Relaxed point defects in NiSb2 (Pnnm)

Each is one defect in a periodic cell, named by the atoms that it adds and removes. Nearby atoms may have rearranged, and its site needn't be the most stable one. Unless it was free, the lattice is the bulk crystal's, which may come from another functional.

One interstitial H atom (HNi12Sb24), relaxed in r2SCAN with the lattice free:
37
Lattice="-5.1595 -6.3004 0 -5.1669 6.3064 0 -10.3264 0.0061 -11.7603" pbc="T T T"
Ni -15.462 -6.269 -11.731
Sb -14.384 -3.937 -11.731
Sb -16.678 -2.212 -11.731
H -19.176 -0.389 -11.731
Ni -15.519 0.042 -11.731
Sb -14.364 2.305 -11.731
Sb -16.666 4.066 -11.731
Ni -12.933 -3.113 -9.77
Sb -14.073 -0.843 -9.774
Sb -16.941 0.933 -9.763
Sb -11.767 0.916 -9.768
Ni -12.924 3.175 -9.766
Sb -14.051 5.426 -9.645
Sb -11.506 -2.238 -7.8
Ni -15.51 0.037 -7.811
Ni -10.365 0.039 -7.791
Sb -14.368 2.297 -7.804
Sb -9.2 2.3 -7.805
Sb -11.483 4.065 -7.799
Ni -7.767 -3.117 -5.851
Sb -14.083 -0.852 -5.851
Sb -8.917 -0.852 -5.851
Sb -11.799 0.922 -5.851
Sb -6.619 0.915 -5.851
Ni -7.773 3.18 -5.851
Sb -9.201 -4.009 -3.898
Sb -11.506 -2.238 -3.902
Sb -6.316 -2.241 -3.903
Ni -10.365 0.039 -3.911
Ni -5.183 0.031 -3.891
Sb -9.2 2.3 -3.896
Sb -8.884 -0.881 -2.057
Sb -6.6 -5.39 -1.933
Ni -7.757 -3.131 -1.936
Sb -3.746 -0.849 -1.927
Sb -6.615 0.927 -1.939
Ni -7.773 3.187 -1.932
